Relaxed crystal structures

CaZnSi2O6 (C2/c), relaxed in HSEsol:
{"group": "C2/c", "cell": {"a": 9.752, "b": 8.888, "c": 5.226, "beta": 105.99}, "sites": [["Ca", "4e", 0, 0.2013, 0.25], ["Zn", "4e", 0, 0.594, 0.25], ["Si", "8f", 0.2135, 0.0929, 0.7698], ["O", "8f", 0.1161, 0.411, 0.1437], ["O", "8f", 0.1394, 0.2498, 0.677], ["O", "8f", 0.1495, 0.0184, 0.0045]]}

Ca3GeSi2O9 (C2/c), relaxed in r2SCAN:
{"group": "C2/c", "cell": {"a": 11.881, "b": 6.886, "c": 10.636, "beta": 111.07}, "sites": [["Ca", "8f", 0.0912, 0.2491, 0.5003], ["Ca", "4c", 0.25, 0.25, 0], ["Ge", "4e", 0, 0.8506, 0.25], ["Si", "8f", 0.1286, 0.4516, 0.2443], ["O", "4e", 0, 0.3628, 0.25], ["O", "8f", 0.119, 0.6924, 0.2471], ["O", "8f", 0.0574, 0.947, 0.4073], ["O", "8f", 0.2264, 0.3926, 0.3862], ["O", "8f", 0.1277, 0.4019, 0.097]]}
